Relaxed structures from a DFT study of a Si dangling bond (backed by two Ge and one O) near the interface of HfO2/SiO2 on Si0.75Ge0.25(001) strained to Si

They can include metastable forms and reference structures, such as a clean host or a free molecule. Learned potentials proposed many of the starting structures, and made any amorphous part.

A reaction's end (Ge22H5Hf33O130Si100, charge +1), relaxed in r2SCAN:
290
Lattice="10.8885 0 0 0 10.8885 0 1.0626 -0.3853 38.1647" pbc="T T T"
Si 4.296 9.125 0.047
O 2.853 2.769 0.079
O 8.297 8.142 0.136
Si 4.052 3.882 0.206
Si 9.464 9.277 0.189
Si 1.558 1.823 0.298
Si 1.966 7.069 0.311
Si 7.245 6.939 0.402
Si 7.498 1.799 0.468
Si 9.153 3.555 0.468
H 3.931 10.575 0.528
Si 0.202 8.118 1.496
Si 8.513 0.056 1.624
Si 5.681 2.793 1.593
Si 3.061 5.512 1.631
Ge 2.685 0.205 1.701
Ge 8.334 5.36 1.734
Ge 5.637 8.101 1.671
Ge 0.055 2.768 1.797
Si 4.324 1.429 2.984
Ge 1.556 4.228 3.008
Si 9.794 6.783 2.982
Si 1.503 9.444 2.983
Ge 7.02 9.631 2.967
Si 6.925 4.086 3.136
Si 4.318 6.778 3.13
Si 9.761 1.278 3.18
Si 5.615 0.039 4.391
Si 8.347 2.706 4.436
Ge 2.913 2.761 4.39
Si 2.922 8.181 4.4
Ge 8.387 8.16 4.355
Si 0.195 5.511 4.453
Si 5.659 5.463 4.522
Si 0.265 10.841 4.473
Si 1.588 1.361 5.818
Si 6.983 1.363 5.769
Si 4.271 4.109 5.808
Si 9.733 4.089 5.791
Si 1.565 6.843 5.779
Si 7.038 6.828 5.836
Si 4.286 9.549 5.785
Si 9.745 9.506 5.779
Ge 8.365 -0.003 7.146
Si 2.965 0.039 7.182
Si 0.206 2.727 7.172
Ge 5.617 2.71 7.161
Ge 2.91 5.478 7.183
Si 8.408 5.468 7.181
Ge 11.069 8.142 7.187
Si 5.657 8.19 7.179
Si 9.736 1.367 8.541
Si 4.293 1.367 8.601
Si 1.544 4.098 8.561
Ge 6.999 4.119 8.555
Si 4.317 6.821 8.564
Si 9.721 6.792 8.612
Si 7.012 9.53 8.572
Ge 1.567 9.565 8.557
Si 5.693 0.023 9.943
Si 11.035 -0.001 9.926
Si 2.948 2.789 9.915
Ge 8.356 2.697 9.963
Si 11.094 5.441 9.961
Si 5.632 5.466 9.96
Ge 2.96 8.174 9.971
Si 8.36 8.177 9.956
Si 1.553 1.392 11.147
Si 9.701 4.108 11.3
Si 1.559 6.801 11.338
Si 6.985 6.824 11.305
Si 4.374 9.559 11.301
Si 6.999 1.338 11.409
Si 4.308 4.109 11.371
Si 9.694 9.538 11.366
Ge 2.959 0.103 12.522
Ge 11.054 2.653 12.56
Si 2.974 5.529 12.715
Ge 8.332 5.468 12.71
Si 11.094 8.174 12.694
Si 8.333 -0.03 12.811
Si 5.659 2.726 12.776
Ge 5.68 8.186 12.763
Ge 1.56 4.067 13.897
Si 1.644 9.589 13.885
Si 4.285 1.325 14.092
Si 9.765 1.312 14.078
Si 9.743 6.843 14.093
Si 6.981 4.095 14.177
Si 4.232 6.906 14.197
Ge 7.031 9.518 14.364
Si 2.637 2.497 15.245
Si 10.918 5.206 15.249
Si 0.541 0.167 15.312
Si 8.708 2.959 15.337
Si 3.252 8.762 15.368
Si 5.05 10.41 15.417
Si 5.832 5.752 15.462
Si 8.251 7.826 15.641
O 1.565 1.367 15.746
O 9.816 4.093 15.805
O 7.06 6.743 15.888
H 0.803 5.816 16.35
O 3.062 3.303 16.584
O 8.174 2.179 16.668
O 11.181 10.231 16.71
H 5.293 -0.045 16.822
O 2.464 8.635 16.83
O 5.101 5.411 16.877
O 8.895 8.069 17.131
Si 1.266 9.351 17.692
O 6.474 3.554 18.029
Si 2.589 3.373 18.132
Si 7.852 2.711 18.167
O 1.064 3.967 18.236
O 10.026 5.897 18.157
Si 5.31 4.648 18.281
Si 9.781 7.485 18.373
O 11.213 8.237 18.388
O 2.681 1.891 18.742
O 9.222 3.457 18.656
O 3.824 4.211 18.799
Si 10.498 4.48 18.814
O 1.956 10.257 18.838
O 7.429 1.502 19.126
O 5.947 5.571 19.448
Si 2.06 0.749 19.686
O 8.995 7.724 19.796
O 0.558 1.272 20.044
O 6.658 10.066 20.137
Si 7.521 0.542 20.41
O 10.723 4.731 20.383
O 9.119 0.255 20.588
O 2.921 0.561 21.033
Si 6.381 5.183 20.964
Si 10.381 1.028 21.209
O 7.826 4.526 21.233
Si 9.189 7.985 21.391
Hf 5.991 8.795 21.469
O 5.278 4.149 21.59
O 6.376 6.655 21.668
O 10.36 8.949 21.74
O 7.068 1.206 21.802
O 3.245 5.749 21.819
Hf 9.709 4.457 21.989
O 4.141 8.223 22.045
O 10.022 2.411 22.054
O 9.316 6.575 22.244
O 7.848 8.566 22.214
O 2.844 3.133 22.319
Si 3.882 4.356 22.346
O 1.541 7.689 22.306
O 11.035 0.275 22.49
Si 3.005 7.175 22.527
O 5.384 10.271 22.731
Hf 3.14 1.026 22.943
O 11.284 4.809 23.301
Hf 0.686 9.227 23.279
O 2.576 9.948 23.446
Hf 7.571 6.629 23.491
Hf 6.57 0.843 23.689
O 4.894 1.951 23.738
O 1.582 1.807 23.89
O 3.833 4.589 24.005
O 6.46 4.999 23.977
Hf 10.426 1.533 24.109
O 8.851 4.856 24.107
O 8.4 1.975 24.161
O 3.336 7.196 24.203
O 5.87 7.606 24.199
Hf 1.838 3.822 24.326
Hf 4.43 9.184 24.279
O 11.453 7.822 24.815
Hf 10.422 6.026 24.885
O 8.722 7.446 24.943
O 10.628 10.596 24.888
O 6.21 10.139 25.046
Hf 5.028 5.915 25.139
O 3.706 0.331 25.213
Hf 7.495 3.599 25.166
O 10.989 3.067 25.411
O 1.37 5.472 25.623
O 6.571 1.663 25.701
Hf 4.532 2.195 25.87
O 2.706 3.006 26.055
O 5.579 4.005 26.09
Hf 2.145 7.31 26.162
O 3.705 8.765 26.183
O 6.69 6.266 26.479
O 3.749 6.015 26.667
O 8.596 9.761 26.676
O 9.78 5.987 26.762
Hf 6.813 -0.252 26.906
Hf 8.289 7.578 26.934
Hf 10.514 10.415 26.938
O 1.445 0.77 27.008
O 1.27 9.113 27.022
O 7.986 3.748 27.062
Hf 3.011 10.469 27.051
O 9.915 1.447 27.186
Hf 0.928 2.711 27.303
O 4.677 0.89 27.509
O 6.487 8.808 27.709
Hf 6.498 4.909 28.042
O 1.926 6.891 28.226
O 9.964 7.935 28.176
O 7.255 1.124 28.345
O 10.38 3.905 28.358
Hf 8.866 2.488 28.526
O 2.229 3.783 28.478
O 4.891 3.664 28.614
Hf 3.366 5.465 28.645
O 8.014 6.16 28.703
Hf 9.946 5.848 28.897
O 5.212 6.382 29.004
O 2.76 9.707 29.016
O 10.608 10.326 29.029
Hf 0.823 8.505 29.126
Hf 5.585 1.874 29.347
O 0.912 1.859 29.511
Hf 5.76 8.318 29.534
O 7.285 3.459 29.556
O 5.396 10.47 29.808
O 3.72 1.498 30.058
O 11.053 6.933 30.276
O 9.26 1.87 30.43
Hf 2.346 2.959 30.352
O 2.891 5.109 30.54
O 7.376 8.194 30.519
Hf 10.885 0.482 30.733
Hf 3.593 10.352 30.661
O 9.525 4.655 30.893
O 4.395 8.457 31.041
O 0.914 9.355 31.041
O 5.843 2.493 31.392
Hf 7.917 3.232 31.537
O 1.939 0.849 31.759
O 1.045 3.679 31.813
Si 10.565 4.495 32.107
Si 7.7 8.402 32.085
O 3.491 3.374 32.23
O 7.071 4.92 32.231
Hf 11.151 7.859 32.279
O 9.871 0.085 32.436
O 2.381 7.205 32.421
O 9.159 7.845 32.371
O 7.445 9.951 32.455
Hf 2.499 5.177 32.604
Si 4.824 2.594 32.661
O 7.797 1.706 32.798
O 11.221 5.803 32.782
O 6.491 7.587 32.907
O 3.213 9.831 32.854
Si 8.395 0.24 33.066
Si 2.745 0.467 33.138
O 4.254 1.119 33.062
O 4.717 5.936 33.093
Hf 4.053 7.946 33.088
O 9.743 3.579 33.211
Si 6.365 5.934 33.233
O 5.434 3.319 33.997
O 11.201 8.701 34.089
O 1.92 0.771 34.462
O 2.441 5.196 34.581
O 8.241 0.046 34.695
O 7.172 5.839 34.658
Si 9.962 3.424 34.86
O 3.431 7.621 34.978
O 11.495 2.887 35.202
O 8.787 2.487 35.429
O 9.623 4.895 35.428
O 9.262 7.451 35.413
O 3.475 2.546 35.493
Si 5.104 2.798 35.513
Si 10.763 8.121 35.513
Si 1.942 1.968 35.555
Si 8.479 6.047 35.604
Si 2.454 6.457 35.583
Si 7.79 1.225 35.696
O 6.177 1.563 35.673
O 11.836 6.975 35.911
O 5.438 3.795 36.772
O 10.806 9.204 36.767
H 5.947 9.07 36.892
O 1.829 1.29 37.036
O 2.903 5.902 37.061
O 7.861 5.969 37.115
O 8.096 0.745 37.208
H 10.746 3.624 37.335
O 3.92 8.024 38.096

A reaction's end (Ge22H5Hf33O130Si100, charge +1), relaxed in r2SCAN:
290
Lattice="10.8885 0 0 0 10.8885 0 1.0626 -0.3853 38.1647" pbc="T T T"
Si 3.846 9.613 0.03
O 2.85 2.751 0.089
O 8.33 8.146 0.125
Si 4.057 3.849 0.211
Si 9.503 9.28 0.18
Si 1.558 1.792 0.329
Si 2.017 7.027 0.305
Si 7.29 6.938 0.367
Si 7.505 1.796 0.468
Si 9.143 3.57 0.467
H 5.24 9.257 0.659
Si 0.264 8.142 1.484
Ge 2.75 0.101 1.57
Si 8.544 0.058 1.62
Si 5.689 2.775 1.596
Si 3.052 5.462 1.639
Ge 0.049 2.784 1.774
Ge 8.337 5.371 1.755
Ge 5.791 8.03 1.822
Si 4.314 1.373 2.927
Ge 1.557 4.197 3.026
Si 9.839 6.791 2.962
Si 1.502 9.512 2.985
Ge 7.096 9.652 3.032
Si 6.91 4.092 3.134
Si 4.258 6.781 3.134
Si 9.766 1.306 3.179
Si 5.615 0.048 4.389
Ge 2.941 2.718 4.364
Si 8.342 2.72 4.435
Ge 8.448 8.139 4.386
Si 2.896 8.219 4.398
Si 0.256 -0.034 4.477
Si 0.21 5.507 4.452
Si 5.655 5.477 4.518
Si 1.592 1.366 5.816
Si 6.976 1.379 5.768
Si 4.254 4.107 5.79
Si 9.733 4.099 5.789
Si 7.042 6.831 5.836
Si 1.562 6.857 5.778
Si 9.758 9.533 5.802
Si 4.292 9.552 5.784
Si 2.967 0.044 7.18
Ge 8.355 0.01 7.15
Si 0.211 2.736 7.167
Ge 5.613 2.728 7.157
Ge 2.907 5.483 7.174
Si 8.409 5.471 7.185
Si 5.661 8.197 7.178
Ge 11.075 8.154 7.197
Si 9.74 1.375 8.538
Si 4.292 1.377 8.597
Si 1.542 4.107 8.559
Ge 7.001 4.122 8.558
Si 4.32 6.82 8.556
Si 9.721 6.802 8.612
Si 7.01 9.54 8.574
Ge 1.578 9.572 8.564
Si 5.69 0.033 9.942
Si 11.038 0.006 9.925
Si 2.947 2.797 9.912
Ge 8.361 2.7 9.964
Si 11.094 5.448 9.96
Si 5.633 5.471 9.959
Ge 2.968 8.174 9.971
Si 8.36 8.186 9.957
Si 1.553 1.4 11.146
Si 9.701 4.116 11.299
Si 1.561 6.805 11.337
Si 6.985 6.832 11.303
Si 4.376 9.565 11.3
Si 7 1.343 11.408
Si 4.308 4.115 11.37
Si 9.695 9.545 11.365
Ge 2.958 0.108 12.519
Ge 11.054 2.66 12.56
Si 2.974 5.533 12.715
Ge 8.332 5.475 12.708
Si 11.095 8.179 12.691
Si 8.333 -0.025 12.811
Si 5.659 2.731 12.774
Ge 5.682 8.193 12.763
Ge 1.561 4.072 13.898
Si 1.645 9.595 13.883
Si 4.285 1.33 14.089
Si 9.766 1.317 14.076
Si 9.743 6.848 14.09
Si 6.981 4.1 14.174
Si 4.233 6.911 14.196
Ge 7.032 9.523 14.365
Si 2.638 2.501 15.244
Si 10.917 5.211 15.248
Si 0.541 0.171 15.31
Si 8.707 2.964 15.335
Si 3.253 8.767 15.365
Si 5.049 10.416 15.415
Si 5.832 5.755 15.461
Si 8.251 7.831 15.639
O 1.565 1.371 15.744
O 9.814 4.098 15.803
O 7.06 6.747 15.885
H 0.8 5.822 16.35
O 3.063 3.305 16.584
O 8.17 2.184 16.664
O 11.18 10.234 16.708
H 5.289 -0.038 16.821
O 2.464 8.639 16.827
O 5.104 5.411 16.875
O 8.895 8.072 17.13
Si 1.266 9.353 17.689
O 6.468 3.548 18.033
Si 2.587 3.376 18.131
Si 7.85 2.711 18.165
O 1.061 3.969 18.231
O 10.023 5.899 18.156
Si 5.308 4.648 18.281
Si 9.78 7.487 18.371
O 11.213 8.238 18.384
O 2.678 1.894 18.741
O 9.219 3.459 18.651
O 3.821 4.215 18.798
Si 10.496 4.481 18.811
O 1.956 10.26 18.834
O 7.434 1.496 19.121
O 5.948 5.57 19.447
Si 2.058 0.751 19.684
O 8.995 7.727 19.795
O 11.444 1.27 20.043
O 6.656 10.065 20.136
Si 7.521 0.54 20.409
O 10.722 4.729 20.38
O 9.118 0.252 20.59
O 2.92 0.561 21.032
Si 6.381 5.181 20.963
Si 10.38 1.025 21.209
O 7.825 4.523 21.232
Si 9.188 7.984 21.39
Hf 5.99 8.793 21.468
O 5.277 4.147 21.588
O 6.375 6.652 21.668
O 10.358 8.948 21.742
O 7.065 1.206 21.8
O 3.244 5.747 21.819
Hf 9.708 4.456 21.988
O 4.141 8.221 22.045
O 10.021 2.409 22.054
O 9.315 6.573 22.242
O 7.846 8.565 22.214
O 2.844 3.131 22.319
Si 3.882 4.354 22.346
O 1.541 7.687 22.306
O 11.036 0.273 22.49
Si 3.004 7.173 22.527
O 5.383 10.269 22.731
Hf 3.139 1.023 22.942
O 11.284 4.806 23.301
Hf 0.686 9.225 23.279
O 2.576 9.946 23.446
Hf 7.57 6.626 23.491
Hf 6.57 0.84 23.688
O 4.893 1.948 23.739
O 1.582 1.804 23.89
O 3.832 4.587 24.005
O 6.46 4.996 23.978
Hf 10.426 1.531 24.108
O 8.85 4.853 24.107
O 8.399 1.973 24.161
O 3.335 7.193 24.203
O 5.869 7.603 24.2
Hf 1.837 3.819 24.326
Hf 4.429 9.181 24.279
O 11.452 7.819 24.815
Hf 10.421 6.023 24.886
O 8.72 7.442 24.944
O 10.627 10.594 24.888
O 6.211 10.136 25.045
Hf 5.028 5.911 25.14
O 3.706 0.327 25.214
Hf 7.495 3.596 25.168
O 10.989 3.063 25.412
O 1.368 5.469 25.623
O 6.571 1.66 25.702
Hf 4.531 2.19 25.872
O 2.706 3.002 26.055
O 5.578 4.001 26.091
Hf 2.145 7.306 26.162
O 3.704 8.761 26.183
O 6.688 6.261 26.482
O 3.748 6.012 26.666
O 8.595 9.757 26.677
O 9.778 5.982 26.763
Hf 6.812 -0.256 26.906
Hf 8.288 7.574 26.935
Hf 10.513 10.411 26.938
O 1.445 0.766 27.009
O 1.269 9.109 27.023
O 7.985 3.744 27.064
Hf 3.011 10.464 27.053
O 9.914 1.442 27.187
Hf 0.927 2.706 27.303
O 4.678 0.884 27.51
O 6.485 8.805 27.711
Hf 6.497 4.904 28.044
O 1.925 6.887 28.225
O 9.963 7.93 28.176
O 7.254 1.118 28.346
O 10.379 3.899 28.359
Hf 8.864 2.482 28.527
O 2.227 3.779 28.477
O 4.889 3.658 28.616
Hf 3.365 5.461 28.644
O 8.013 6.155 28.705
Hf 9.945 5.842 28.897
O 5.21 6.378 29.005
O 2.762 9.701 29.017
O 10.608 10.321 29.028
Hf 0.823 8.5 29.125
Hf 5.584 1.866 29.35
O 0.912 1.854 29.511
Hf 5.757 8.316 29.537
O 7.283 3.452 29.558
O 5.393 10.465 29.813
O 3.718 1.491 30.06
O 11.052 6.928 30.274
O 9.26 1.864 30.43
Hf 2.347 2.955 30.351
O 2.89 5.106 30.539
O 7.374 8.193 30.52
Hf 10.886 0.477 30.734
Hf 3.589 10.345 30.667
O 9.523 4.648 30.895
O 4.393 8.452 31.048
O 0.917 9.349 31.039
O 5.843 2.483 31.396
Hf 7.916 3.224 31.538
O 1.936 0.843 31.764
O 1.046 3.674 31.811
Si 10.565 4.487 32.107
Si 7.699 8.397 32.087
O 3.493 3.37 32.227
O 7.065 4.913 32.228
Hf 11.15 7.852 32.275
O 9.871 0.078 32.434
O 2.379 7.2 32.423
O 9.158 7.838 32.37
O 7.444 9.944 32.463
Hf 2.498 5.17 32.603
Si 4.822 2.588 32.664
O 7.798 1.7 32.8
O 11.219 5.798 32.78
O 6.489 7.58 32.906
O 3.21 9.826 32.861
Si 8.397 0.234 33.069
Si 2.741 0.462 33.145
O 4.25 1.114 33.065
O 4.713 5.932 33.097
Hf 4.046 7.94 33.096
O 9.749 3.567 33.212
Si 6.362 5.928 33.23
O 5.43 3.313 34.001
O 11.203 8.704 34.08
O 1.919 0.761 34.472
O 2.432 5.184 34.578
O 8.251 0.045 34.699
O 7.176 5.832 34.651
Si 9.969 3.417 34.862
O 3.418 7.611 34.987
O 11.496 2.875 35.216
O 8.785 2.491 35.434
O 9.633 4.897 35.414
O 9.261 7.458 35.405
O 3.475 2.534 35.498
Si 5.102 2.787 35.517
Si 10.764 8.125 35.503
Si 1.943 1.953 35.574
Si 8.488 6.046 35.585
Si 2.441 6.441 35.584
Si 7.793 1.224 35.697
O 6.18 1.555 35.671
O 11.823 6.968 35.902
O 5.439 3.78 36.78
O 10.822 9.21 36.756
H 5.343 9.745 36.876
O 1.837 1.271 37.05
O 2.865 5.873 37.061
O 7.878 5.966 37.103
O 8.099 0.743 37.21
H 10.722 3.655 37.334
O 4.171 7.809 38.074

A reaction's end (Ge22H5Hf33O130Si100, charge +1), relaxed in r2SCAN:
290
Lattice="10.8885 0 0 0 10.8885 0 1.0626 -0.3853 38.1647" pbc="T T T"
O 2.963 2.7 0.142
O 8.292 8.158 0.14
Si 4.036 3.935 0.173
Si 9.467 9.283 0.185
Si 1.629 1.769 0.334
Si 1.978 7.058 0.274
Si 4.065 9.374 0.281
Si 7.63 1.844 0.392
Si 9.243 3.627 0.447
Si 7.204 6.985 0.387
Si 5.9 3.04 1.414
Ge 2.748 -0.009 1.531
Si 0.219 8.126 1.485
Si 8.52 0.078 1.627
Si 3.053 5.524 1.638
Ge 5.586 8.175 1.627
Ge 8.32 5.398 1.721
Ge 0.104 2.768 1.774
H 5.016 1.813 1.987
Ge 7.012 9.628 2.95
Ge 1.555 4.238 3.006
Si 9.8 6.801 2.973
Si 1.475 9.476 2.996
Si 4.067 1.167 3.141
Si 4.332 6.81 3.11
Si 9.782 1.301 3.167
Si 6.961 4.121 3.184
Ge 8.393 8.178 4.35
Si 5.627 -0.01 4.434
Si 8.365 2.699 4.443
Ge 2.898 2.787 4.411
Si 2.903 8.183 4.385
Si 0.191 5.518 4.45
Si 5.644 5.487 4.524
Si 0.246 10.84 4.48
Si 1.571 1.356 5.83
Si 6.975 1.374 5.776
Si 4.277 4.115 5.818
Si 9.734 4.097 5.797
Si 1.559 6.849 5.778
Si 7.039 6.84 5.834
Si 4.267 9.516 5.81
Si 9.73 9.523 5.791
Si 2.96 0.038 7.189
Ge 8.348 0 7.158
Si 0.199 2.731 7.183
Ge 5.615 2.717 7.173
Ge 2.9 5.48 7.184
Si 8.405 5.476 7.181
Si 5.653 8.179 7.198
Ge 11.062 8.151 7.186
Si 9.726 1.369 8.548
Si 4.288 1.369 8.606
Si 1.539 4.1 8.568
Ge 7 4.126 8.561
Si 4.308 6.812 8.574
Si 9.718 6.799 8.614
Si 7.001 9.534 8.583
Ge 1.559 9.566 8.563
Si 11.028 0.001 9.931
Si 2.943 2.79 9.92
Si 5.684 0.026 9.952
Ge 8.352 2.701 9.97
Si 11.088 5.445 9.964
Si 5.626 5.464 9.969
Ge 2.954 8.174 9.976
Si 8.354 8.181 9.961
Si 1.546 1.394 11.151
Si 9.696 4.113 11.304
Si 1.552 6.802 11.343
Si 6.979 6.828 11.309
Si 4.366 9.56 11.307
Si 6.993 1.341 11.414
Si 4.303 4.108 11.379
Si 9.687 9.54 11.372
Ge 2.951 0.104 12.526
Ge 11.048 2.656 12.563
Si 2.968 5.53 12.719
Ge 8.326 5.471 12.714
Si 11.088 8.175 12.698
Si 8.326 -0.028 12.815
Si 5.654 2.726 12.783
Ge 5.674 8.189 12.767
Ge 1.555 4.068 13.9
Si 1.638 9.591 13.889
Si 4.279 1.325 14.097
Si 9.76 1.314 14.081
Si 9.737 6.845 14.097
Si 6.976 4.097 14.18
Si 4.227 6.907 14.2
Ge 7.024 9.52 14.369
Si 2.631 2.498 15.248
Si 0.535 0.168 15.315
Si 8.703 2.96 15.339
Si 10.913 5.207 15.252
Si 3.246 8.762 15.37
Si 5.043 10.411 15.422
Si 5.826 5.752 15.465
Si 8.244 7.828 15.643
O 1.559 1.369 15.749
O 9.81 4.094 15.807
O 7.053 6.745 15.89
H 0.8 5.817 16.351
O 3.057 3.305 16.585
O 8.166 2.179 16.668
O 11.175 10.231 16.713
H 5.285 -0.043 16.828
O 2.456 8.632 16.831
O 5.096 5.41 16.878
O 8.889 8.07 17.133
Si 1.261 9.35 17.693
O 6.463 3.547 18.031
Si 2.583 3.373 18.133
Si 7.845 2.709 18.168
O 1.056 3.964 18.233
O 10.021 5.897 18.153
Si 5.303 4.646 18.283
Si 9.775 7.484 18.373
O 11.206 8.237 18.389
O 2.676 1.89 18.74
O 9.214 3.458 18.654
O 3.817 4.212 18.801
Si 10.491 4.479 18.812
O 1.954 10.256 18.837
O 7.426 1.497 19.123
O 5.945 5.569 19.447
Si 2.057 0.748 19.685
O 8.989 7.72 19.796
O 11.443 1.269 20.042
O 6.655 10.061 20.134
Si 7.519 0.537 20.408
O 10.719 4.731 20.38
O 9.116 0.252 20.585
O 2.92 0.559 21.031
Si 6.38 5.18 20.962
Si 10.378 1.024 21.207
O 7.824 4.522 21.229
Si 9.186 7.982 21.39
Hf 5.989 8.791 21.468
O 5.276 4.146 21.587
O 6.376 6.652 21.666
O 10.358 8.946 21.736
O 7.066 1.201 21.801
O 3.243 5.745 21.815
Hf 9.706 4.454 21.987
O 4.138 8.219 22.038
O 10.019 2.408 22.052
O 9.314 6.572 22.242
O 7.846 8.564 22.215
O 2.843 3.129 22.316
Si 3.88 4.352 22.342
O 1.539 7.685 22.302
O 11.031 0.271 22.488
Si 3.003 7.172 22.522
O 5.38 10.268 22.729
Hf 3.139 1.022 22.941
O 11.283 4.805 23.298
Hf 0.684 9.223 23.275
O 2.574 9.944 23.443
Hf 7.57 6.627 23.49
Hf 6.568 0.838 23.688
O 4.893 1.948 23.737
O 1.58 1.802 23.886
O 3.831 4.586 24.001
O 6.459 4.996 23.972
Hf 10.424 1.528 24.107
O 8.85 4.852 24.104
O 8.398 1.97 24.159
O 3.334 7.193 24.198
O 5.868 7.603 24.194
Hf 1.836 3.817 24.322
Hf 4.427 9.18 24.277
O 11.452 7.818 24.811
Hf 10.42 6.022 24.882
O 8.72 7.442 24.941
O 10.627 10.591 24.885
O 6.209 10.134 25.043
Hf 5.027 5.911 25.134
O 3.706 0.326 25.21
Hf 7.493 3.594 25.162
O 10.988 3.063 25.408
O 1.369 5.468 25.618
O 6.57 1.658 25.7
Hf 4.531 2.19 25.869
O 2.705 3.001 26.051
O 5.577 4 26.085
Hf 2.143 7.306 26.157
O 3.704 8.76 26.18
O 6.688 6.261 26.474
O 3.748 6.012 26.66
O 8.594 9.757 26.673
O 9.78 5.982 26.759
Hf 6.811 -0.259 26.904
Hf 8.287 7.574 26.932
Hf 10.512 10.408 26.935
O 1.445 0.765 27.005
O 1.269 9.108 27.019
O 7.985 3.743 27.056
Hf 3.01 10.463 27.05
O 9.915 1.44 27.182
Hf 0.927 2.705 27.299
O 4.676 0.882 27.506
O 6.486 8.802 27.709
Hf 6.497 4.903 28.038
O 1.925 6.886 28.22
O 9.964 7.932 28.171
O 7.254 1.117 28.343
O 10.379 3.899 28.354
Hf 8.864 2.482 28.52
O 2.228 3.779 28.471
O 4.89 3.655 28.608
Hf 3.365 5.461 28.637
O 8.014 6.154 28.698
Hf 9.946 5.844 28.892
O 5.21 6.376 28.998
O 2.762 9.699 29.013
O 10.609 10.321 29.026
Hf 0.824 8.5 29.122
Hf 5.582 1.863 29.343
O 0.916 1.853 29.506
O 7.285 3.455 29.55
Hf 5.755 8.313 29.535
O 5.391 10.463 29.808
O 3.718 1.488 30.057
Hf 2.35 2.957 30.345
O 11.053 6.931 30.271
O 9.264 1.868 30.423
O 2.895 5.106 30.531
O 7.371 8.183 30.517
Hf 10.888 0.479 30.729
Hf 3.589 10.341 30.666
O 9.525 4.652 30.889
O 4.394 8.452 31.047
O 0.922 9.352 31.035
O 5.844 2.484 31.383
Hf 7.917 3.232 31.527
O 1.936 0.844 31.767
O 1.049 3.681 31.8
Si 10.57 4.495 32.099
Si 7.698 8.397 32.081
O 3.494 3.37 32.22
O 7.068 4.918 32.22
Hf 11.152 7.858 32.276
O 9.87 0.079 32.426
O 2.382 7.203 32.416
O 9.161 7.846 32.364
O 7.442 9.948 32.444
Hf 2.503 5.175 32.594
Si 4.823 2.587 32.651
O 7.8 1.707 32.787
O 11.222 5.805 32.772
O 6.493 7.583 32.909
O 3.211 9.826 32.863
Si 8.392 0.238 33.052
Si 2.744 0.463 33.145
O 4.254 1.114 33.06
O 4.717 5.931 33.093
Hf 4.047 7.94 33.102
O 9.761 3.575 33.208
Si 6.367 5.929 33.229
O 5.441 3.312 33.982
O 11.198 8.706 34.083
O 1.93 0.766 34.478
O 2.419 5.17 34.569
O 7.181 5.824 34.649
O 8.237 0.051 34.681
Si 9.982 3.428 34.856
O 3.411 7.586 34.975
O 11.503 2.873 35.222
O 8.796 2.499 35.414
O 9.639 4.901 35.42
O 9.255 7.458 35.405
O 3.486 2.545 35.492
Si 5.108 2.807 35.501
Si 10.757 8.124 35.506
Si 1.958 1.961 35.575
Si 8.486 6.046 35.596
Si 2.429 6.425 35.58
Si 7.806 1.235 35.68
O 6.199 1.593 35.695
O 11.817 6.967 35.898
O 5.402 3.839 36.744
O 10.806 9.206 36.762
O 1.887 1.297 37.062
O 2.835 5.841 37.06
O 7.872 5.965 37.108
O 8.161 0.752 37.182
H 10.845 3.751 37.339
H 5.764 9.609 37.257
O 4.008 7.904 37.966
